Relaxed surfaces of Si3P3Ga4SbN12 (P-43n)

Miller indices refer to the conventional cell with roughly a = 8.3 Å. A slab's termination, or an adsorbate's site, needn't be the most stable one. Unless it was free, the lattice is the bulk crystal's, which may come from another functional.

A (110) slab (16 Ga, 48 N, 12 P, 4 Sb and 12 Si atoms), relaxed in r2SCAN:
92
Lattice="8.342 0 0 0 11.7974 0 0 0 26.0774" pbc="T T F"
Sb 4.723 0.43 6.612
N 4.933 4.229 7.126
N 0.862 1.545 7.19
Ga 5.924 2.685 7.154
Ga 2.651 1.846 7.371
P 0.065 1.508 8.535
P 4.226 4.361 8.506
N 7.205 2.653 8.644
N 3.019 3.25 8.713
N 3.387 5.852 8.701
N 7.551 0.085 8.786
N 3.003 8.625 8.754
N 7.219 9.085 8.761
Si 4.041 7.387 8.901
Si 8.183 10.378 8.968
Ga 5.578 0.052 9.123
Ga 1.769 5.931 9.65
N 5.268 4.343 9.82
N 5.446 7.465 9.764
N 1.272 10.288 9.814
N 1.078 1.604 9.873
P 6.289 8.886 10.025
Si 2.089 2.955 10.103
Si 6.285 2.973 10.063
P 2.139 8.906 10.051
N 1.186 7.557 10.339
N 5.355 10.223 10.271
N 5.34 1.558 10.396
N 1.147 4.386 10.421
Ga 1.539 0.092 10.942
Ga 5.718 5.857 10.876
N 3.415 0.087 11.375
N 7.578 5.886 11.4
N 3.031 2.667 11.514
N 7.216 3.29 11.489
N 7.083 8.609 11.451
N 2.954 9.154 11.455
Si 4.188 10.357 11.527
P 4.196 1.516 11.554
P 8.335 4.458 11.605
Si 8.314 7.427 11.582
N 4.956 1.715 12.997
Ga 6.839 2.175 13.032
Ga 2.668 3.791 13.045
N 0.788 4.275 13.017
Sb 4.177 5.932 13.008
Ga 2.668 8.073 13.046
Ga 6.839 9.69 13.032
Sb 0.006 0.033 13.07
N 0.785 7.614 13.081
N 4.959 10.173 13.061
Si 4.143 1.529 14.496
P 0.025 7.415 14.523
P 4.164 10.357 14.472
N 2.912 2.71 14.626
N 7.125 3.255 14.622
Si 0.017 4.458 14.55
N 7.202 8.566 14.563
N 3.045 9.188 14.588
N 7.586 5.986 14.702
N 3.407 11.785 14.677
Ga 5.71 5.991 15.135
Ga 1.547 11.755 15.201
N 5.357 1.658 15.738
N 1.169 7.456 15.682
N 5.318 10.284 15.657
N 1.184 4.324 15.806
P 6.31 3.007 16.026
Si 2.114 8.871 16.014
Si 6.26 8.854 15.974
P 2.118 2.987 16.053
N 5.249 7.503 16.205
N 1.275 1.566 16.313
N 5.443 4.389 16.264
N 1.097 10.241 16.258
Ga 5.94 0.032 16.427
Ga 1.407 5.951 16.955
Si 4.012 4.479 17.11
Si 8.212 1.488 17.176
N 7.174 2.727 17.324
N 3.048 3.186 17.317
N 3.38 5.983 17.292
N 3.034 8.552 17.433
N 7.19 9.149 17.364
N 7.558 11.75 17.376
P 4.236 7.406 17.542
P 0.055 10.26 17.571
Ga 6.822 7.745 18.706
N 5.033 7.444 18.888
Ga 1.753 8.584 18.923
N 0.762 10.127 18.951
Sb 0.552 6.329 19.465

A (110) slab (16 Ga, 48 N, 12 P, 4 Sb and 12 Si atoms), relaxed in r2SCAN with the first 42 atoms held:
92
Lattice="8.342 0 0 0 11.7974 0 0 0 24.6504" pbc="T T F"
N 3.393 5.946 9.901
N 7.564 11.75 9.901
N 7.132 2.692 9.972
N 2.961 3.207 9.972
N 3.029 8.543 10.02
N 7.2 9.153 10.02
Si 0 1.475 10.089
Si 4.171 4.424 10.089
P 4.171 7.373 10.089
P 0 10.323 10.089
N 4.949 7.562 11.516
N 0.778 10.134 11.516
Sb 4.171 0 11.564
N 0.778 1.663 11.612
Ga 2.664 2.132 11.564
Ga 6.835 3.767 11.564
N 4.949 4.236 11.612
Sb 0 5.899 11.564
Ga 6.835 8.03 11.564
Ga 2.664 9.666 11.564
P 0 1.475 13.039
P 4.171 4.424 13.039
Si 4.171 7.373 13.039
Si 0 10.323 13.039
N 7.2 2.644 13.108
N 3.029 3.255 13.108
N 7.564 0.048 13.227
N 3.393 5.851 13.227
N 2.961 8.59 13.156
N 7.132 9.106 13.156
Ga 5.678 0 13.696
Ga 1.507 5.899 13.696
N 1.142 1.544 14.208
N 5.313 4.355 14.208
N 5.381 7.49 14.256
N 1.21 10.206 14.256
Si 2.086 2.949 14.513
Si 6.257 2.949 14.513
P 2.086 8.848 14.513
P 6.257 8.848 14.513
N 1.21 7.49 14.771
N 5.381 10.206 14.771
P 0.007 7.441 7.071
P 4.178 10.255 7.071
N 7.561 5.911 7.225
N 7.228 8.528 7.201
N 3.057 9.168 7.201
N 3.39 11.785 7.225
N 3.028 2.757 7.269
N 7.199 3.142 7.269
Si 4.042 1.506 7.457
Si 8.213 4.393 7.457
Ga 5.942 5.917 8.167
Ga 1.771 11.78 8.167
N 5.445 1.551 8.32
N 1.274 4.347 8.32
N 1.151 7.42 8.287
N 5.322 10.276 8.287
Si 2.14 8.807 8.543
Si 6.311 8.889 8.543
P 6.323 2.924 8.572
P 2.152 2.974 8.572
N 1.197 1.624 8.836
N 5.368 4.275 8.836
N 5.31 7.473 8.892
N 1.139 10.223 8.892
Ga 1.526 5.953 9.458
Ga 5.697 11.743 9.458
N 5.307 1.538 14.782
N 1.136 4.361 14.782
Ga 5.674 5.902 15.41
Ga 1.503 11.794 15.41
N 3.411 0.041 15.84
N 7.582 5.858 15.84
N 3.04 2.655 15.908
N 7.211 3.244 15.908
N 7.156 8.61 15.851
N 2.985 9.086 15.851
P 4.198 1.476 16.065
P 0.027 4.422 16.065
Si 0.025 7.388 16.083
Si 4.196 10.308 16.083
Ga 6.807 1.809 17.151
Ga 2.636 4.089 17.151
Ga 2.607 7.738 17.196
Ga 6.778 9.958 17.196
N 4.986 1.69 17.43
N 0.815 4.208 17.43
N 0.806 7.734 17.553
N 4.977 9.962 17.553
Sb 4.388 5.915 17.746
Sb 0.217 11.781 17.746

A (111) slab (24 Ga, 72 N, 18 P, 6 Sb and 18 Si atoms), relaxed in r2SCAN with the first 55 atoms held:
138
Lattice="11.7974 0 0 5.8987 10.2168 0 0 0 28.3949" pbc="T T F"
Si 4.424 0.851 11.622
P 7.373 0.851 11.622
P 2.949 3.406 11.622
Si 8.848 3.406 11.622
Si 4.424 5.96 11.622
P 7.373 5.96 11.622
Ga 11.797 2.461 11.956
Ga 8.03 8.986 11.956
Ga 15.564 8.986 11.956
Sb 0 0 12.826
Ga 11.797 6.811 13.029
N 7.562 0.663 13.237
N 2.692 3.337 13.237
N 7.443 6.217 13.237
N 4.236 0.608 13.315
N 9.153 3.365 13.315
N 4.307 6.245 13.315
N 11.75 3.731 13.428
N 14.489 8.31 13.428
N 9.153 8.393 13.428
N 10.253 5.865 13.735
N 13.389 5.947 13.735
N 11.75 8.622 13.735
P 10.323 4.257 14.031
Si 13.272 4.257 14.031
Si 8.848 6.811 14.031
P 14.747 6.811 14.031
P 10.323 9.365 14.031
Si 13.272 9.365 14.031
Ga 3.767 2.175 14.364
Ga 8.03 2.175 14.364
Ga 5.899 5.867 14.364
Sb 5.899 3.406 15.235
Ga 0 0 15.437
N 10.134 4.068 15.645
N 15.004 6.743 15.645
N 10.253 9.623 15.645
N 13.46 4.013 15.723
N 8.543 6.77 15.723
N 13.389 9.65 15.723
N 9.106 1.499 15.836
N 2.644 1.582 15.836
N 5.946 7.136 15.836
N 11.845 1.81 16.143
N 7.443 9.27 16.143
N 16.104 9.353 16.143
Si 2.949 0 16.439
P 8.848 0 16.439
P 1.475 2.554 16.439
Si 10.323 2.554 16.439
Si 4.424 7.663 16.439
P 7.373 7.663 16.439
Ga 9.666 5.581 16.773
Ga 13.929 5.581 16.773
Ga 11.797 9.273 16.773
Ga 7.478 1.465 7.85
Ga 3.429 3.008 7.85
Sb 5.899 3.406 7.901
Ga 6.79 5.743 7.85
N 13.748 3.971 8.382
N 8.362 6.542 8.382
N 13.281 9.921 8.382
N 10.127 4.018 8.453
N 15.051 6.761 8.453
N 10.214 9.654 8.453
N 2.662 1.498 8.652
N 9.169 1.556 8.652
N 5.865 7.162 8.652
Ga 0 0 8.807
N 11.723 1.84 8.914
N 16.14 9.233 8.914
N 7.529 9.361 8.914
P 10.277 2.649 9.182
Si 13.231 2.584 9.239
P 16.162 7.576 9.182
Si 7.42 7.683 9.239
P 8.953 10.209 9.182
Si 14.741 10.166 9.239
Ga 9.609 5.52 9.373
Ga 14.009 5.561 9.373
Ga 11.774 9.352 9.373
Sb 11.797 6.811 10.337
Ga 5.899 3.406 10.722
N 10.242 2.769 10.852
N 13.375 2.829 10.939
N 7.56 7.436 10.939
N 16.076 7.485 10.852
N 9.074 10.18 10.852
N 14.458 10.168 10.939
N 5.949 0.328 11.036
N 3.209 4.901 11.036
N 8.539 4.987 11.036
N 4.309 2.542 11.321
N 7.441 2.461 11.321
N 5.945 5.214 11.321
Sb 11.797 6.811 17.74
Ga 5.899 3.406 17.806
N 10.201 2.831 18.139
N 13.329 2.794 18.068
N 16.042 7.418 18.139
N 7.553 7.494 18.068
N 14.511 10.146 18.068
N 9.149 10.184 18.139
N 5.864 0.318 18.232
N 8.59 4.92 18.232
N 3.242 4.979 18.232
N 4.353 2.458 18.474
N 7.493 2.541 18.474
N 5.851 5.218 18.474
P 4.438 0.878 18.845
Si 7.385 0.881 18.834
Si 2.969 3.381 18.834
P 8.818 3.404 18.845
P 4.44 5.935 18.845
Si 7.342 5.955 18.834
Ga 11.775 2.215 19.096
Ga 7.828 9.129 19.096
Ga 15.789 9.09 19.096
N 4.337 0.711 20.441
N 9.014 3.4 20.441
N 4.346 6.106 20.441
Ga 11.797 6.811 20.408
Sb 0 0 20.456
N 7.516 0.587 20.516
N 2.649 3.414 20.516
N 7.531 6.215 20.516
N 11.784 3.738 20.695
N 14.466 8.336 20.695
N 9.142 8.359 20.695
Si 10.241 4.331 20.871
Si 14.724 6.703 20.871
Si 10.428 9.4 20.871
P 13.267 4.223 21.027
P 8.821 6.833 21.027
P 13.304 9.378 21.027
N 13.309 5.848 21.257
N 10.208 5.984 21.257
N 11.876 8.602 21.257

A (211) slab (24 Ga, 72 N, 18 P, 6 Sb and 18 Si atoms), relaxed in r2SCAN with the first 56 atoms held:
138
Lattice="11.7974 0 0 0 14.4488 0 0 0 25.0901" pbc="T T F"
N 3.255 3.009 10.546
N 8.59 3.009 10.463
N 3.207 10.234 10.463
N 8.543 10.234 10.546
N 5.851 3.317 10.774
N 5.946 10.541 10.774
Ga 2.132 1.538 11.139
Ga 9.666 1.538 11.139
Ga 2.132 8.762 11.139
Ga 9.666 8.762 11.139
N 1.544 5.725 11.423
Ga 5.899 6.354 11.425
N 10.253 12.949 11.423
Ga 5.899 13.579 11.425
P 4.424 3.612 11.518
Si 7.373 3.612 11.518
N 10.206 5.725 11.506
Si 4.424 10.837 11.518
P 7.373 10.837 11.518
N 1.592 12.949 11.506
N 4.355 5.226 11.776
N 7.49 5.304 11.803
N 4.307 12.529 11.803
N 7.443 12.451 11.776
N 3.207 0.41 12.301
N 8.543 0.488 12.328
N 8.59 7.635 12.301
N 3.255 7.712 12.328
Sb 0 2.408 12.37
Ga 0 5.019 12.37
Si 2.949 6.02 12.37
P 8.848 6.02 12.37
Sb 0 9.633 12.37
Ga 0 12.243 12.37
P 2.949 13.245 12.37
Si 8.848 13.245 12.37
N 5.946 0.601 12.694
N 5.851 7.826 12.694
N 7.562 2.818 13.032
N 4.236 2.896 12.977
N 4.236 10.043 13.032
N 7.562 10.121 12.977
Si 4.424 1.204 13.221
P 7.373 1.204 13.221
P 4.424 8.428 13.221
Si 7.373 8.428 13.221
N 9.106 5.418 13.869
N 2.692 12.642 13.869
N 2.644 5.418 13.951
N 9.153 12.642 13.951
N 0.048 5.725 14.18
N 11.75 12.949 14.18
Ga 3.767 3.946 14.544
Ga 8.03 3.946 14.544
Ga 3.767 11.17 14.544
Ga 8.03 11.17 14.544
N 3.117 0.669 7.362
N 0.324 0.909 7.401
N 8.681 7.893 7.362
N 11.473 8.134 7.401
Ga 7.836 6.378 7.949
Ga 3.961 13.602 7.949
P 1.791 1.172 8.049
N 7.704 3.082 7.957
P 10.006 8.396 8.049
N 4.093 10.306 7.957
Si 10.866 1.291 8.342
N 1.83 2.873 8.252
N 4.666 4.157 8.256
Si 0.932 8.515 8.342
N 9.967 10.097 8.252
N 7.131 11.381 8.256
N 10.371 2.906 8.42
Ga 0.236 3.825 8.422
N 1.426 10.131 8.42
Ga 11.561 11.049 8.422
Sb 5.176 6.223 8.527
Sb 6.622 13.447 8.527
Ga 6.129 3.244 8.799
Ga 5.668 10.469 8.799
P 8.867 3.555 8.907
N 9.093 5.182 8.899
P 2.93 10.779 8.907
N 2.704 12.406 8.899
Si 3.13 3.813 8.958
N 2.587 5.398 8.968
Si 8.667 11.038 8.958
N 9.211 12.622 8.968
N 0.013 5.446 9.3
N 11.784 12.671 9.3
N 1.709 0.509 9.622
N 10.238 0.454 9.646
N 1.559 7.678 9.646
N 10.089 7.734 9.622
P 1.464 6.034 9.814
Si 10.265 6.043 9.799
Si 1.532 13.268 9.799
P 10.333 13.258 9.814
N 7.431 0.812 14.831
N 4.367 8.036 14.831
N 4.345 0.924 14.89
Ga 0.073 1.488 14.852
Si 10.324 5.993 14.941
N 7.452 8.148 14.89
Ga 11.725 8.712 14.852
Si 1.474 13.217 14.941
P 1.459 5.94 14.974
P 10.338 13.164 14.974
N 10.291 0.354 15.242
N 1.647 0.46 15.23
N 1.507 7.578 15.242
N 10.151 7.684 15.23
Si 8.935 1.253 15.416
Ga 5.989 7.077 15.369
Si 2.862 8.478 15.416
Ga 5.809 14.301 15.369
N 9.13 2.841 15.739
N 2.667 10.065 15.739
N 2.762 2.768 15.809
N 9.035 9.992 15.809
P 3.028 1.112 15.89
P 8.769 8.336 15.89
N 11.723 2.907 16.226
Sb 6.028 4.67 16.194
N 0.074 10.131 16.226
Sb 5.769 11.894 16.194
Si 1.411 3.63 16.297
Si 10.386 10.854 16.297
N 1.626 5.241 16.384
N 10.07 5.159 16.449
N 1.728 12.384 16.449
N 10.171 12.466 16.384
P 10.234 3.529 16.878
P 1.564 10.754 16.878
N 3.439 0.527 17.301
Ga 8.518 5.944 17.278
N 8.358 7.751 17.301
Ga 3.28 13.168 17.278

A (210) slab (24 Ga, 72 N, 18 P, 6 Sb and 18 Si atoms), relaxed in r2SCAN with the first 54 atoms held:
138
Lattice="8.342 0 0 0 18.6533 0 0 0 27.0115" pbc="T T F"
N 5.313 8.891 11.328
Ga 1.507 10.518 11.33
N 3.393 4.302 11.476
N 2.961 13.242 11.669
N 0.778 18.35 11.745
Ga 2.664 0.157 11.848
N 7.132 13.731 11.832
N 1.142 8.698 11.908
P 4.171 5.596 12.106
Si 0 14.923 12.106
Ga 6.835 1.708 12.365
N 3.029 6.727 12.41
N 5.381 11.851 12.365
N 4.949 2.138 12.558
N 7.2 7.306 12.603
N 7.564 16.307 12.766
Ga 5.678 10.001 12.882
N 1.21 11.688 12.854
Sb 0 3.731 13.039
P 0 8.394 13.039
P 2.086 13.057 13.039
P 6.257 13.057 13.039
P 0 17.721 13.039
N 1.21 14.427 13.224
Ga 5.678 16.114 13.196
N 7.564 9.807 13.312
N 7.2 0.155 13.474
N 4.949 5.323 13.519
N 3.029 0.734 13.667
Ga 6.835 5.753 13.713
N 5.381 14.264 13.712
P 4.171 1.865 13.972
Si 0 11.192 13.972
Ga 2.664 7.304 14.23
N 7.132 12.384 14.245
N 1.142 17.417 14.17
N 0.778 7.764 14.333
N 2.961 12.872 14.408
N 3.393 3.16 14.601
Ga 1.507 15.597 14.747
N 5.313 17.224 14.749
Si 2.086 0 14.904
Si 6.257 0 14.904
Si 4.171 4.663 14.904
Sb 4.171 9.327 14.904
Si 4.171 13.99 14.904
N 5.313 1.43 15.059
Ga 1.507 3.057 15.061
N 3.393 15.494 15.207
N 2.961 5.781 15.4
N 0.778 10.889 15.475
N 1.142 1.237 15.638
N 7.132 6.27 15.563
Ga 2.664 11.349 15.578
N 3.88 17.616 7.745
Si 4.2 0.569 7.936
N 3.203 1.881 7.957
N 0.816 7.246 7.987
N 7.23 2.581 8.096
N 1.112 15.986 8.167
Ga 2.092 17.476 8.169
Ga 1.749 8.738 8.525
Si 8.309 3.66 8.615
N 5.663 0.592 8.689
N 4.991 9.718 8.836
Sb 0.541 11.028 8.824
N 7.626 5.174 8.946
N 6.869 15.205 8.921
Ga 6.802 9.444 8.987
N 1.307 0.454 9.097
Ga 5.785 17.162 9.063
P 2.232 1.806 9.201
P 0.074 6.656 9.234
P 6.417 1.885 9.266
N 1.408 3.288 9.342
P 8.311 15.911 9.271
N 7.623 17.372 9.628
Ga 5.989 4.805 9.798
N 7.201 7.64 9.752
N 4.675 13.109 9.788
N 3.03 8.25 9.924
N 5.404 3.059 9.964
Ga 6.273 13.884 10.02
Si 0.068 0.072 10.229
P 4.205 9.404 10.176
N 7.299 1.346 10.539
N 1.117 6.242 10.472
Ga 2.634 14.766 10.583
N 0.744 15.186 10.585
N 2.963 1.689 10.689
N 3.412 10.651 10.891
Ga 1.55 4.438 10.97
N 5.323 6.04 11.011
Si 4.189 12.174 11.098
Sb 4.194 16.779 11.131
Si 4.172 2.787 11.166
Si 2.108 7.477 11.154
Si 6.27 7.495 11.166
Si 8.328 7.453 15.819
P 4.149 16.834 15.875
N 5.355 4.341 16.145
Ga 6.946 13.084 16.061
N 2.966 17.902 16.128
N 4.992 13.32 16.266
N 7.226 18.482 16.306
N 7.594 8.854 16.515
N 1.234 4.182 16.612
P 0.059 0.859 16.845
Ga 5.548 2.323 16.773
P 2.13 5.548 16.803
P 6.292 5.526 16.801
P 8.327 10.285 16.752
Ga 6.879 16.69 16.902
N 1.186 6.931 16.964
Ga 5.721 8.648 16.976
Sb 0.275 14.849 17.005
N 7.538 2.278 17.085
N 7.23 11.387 17.231
N 5.003 16.868 17.304
Si 8.148 3.781 17.368
N 2.953 12.069 17.401
N 5.443 6.795 17.498
P 4.245 13.171 17.734
N 1.137 9.99 17.95
Ga 2.49 18.621 17.907
N 7.186 4.942 17.973
N 0.745 0.304 18.149
N 2.999 5.362 18.111
Ga 1.768 8.225 18.158
Si 4.031 6.595 18.331
Si 5.985 11.23 18.349
Si 2.416 10.972 18.532
Sb 4.948 0.007 18.559
N 5.4 9.696 18.586
N 5.27 12.618 18.829
N 3.401 7.981 19.027
P 4.248 9.296 19.898
N 3.102 10.452 19.894
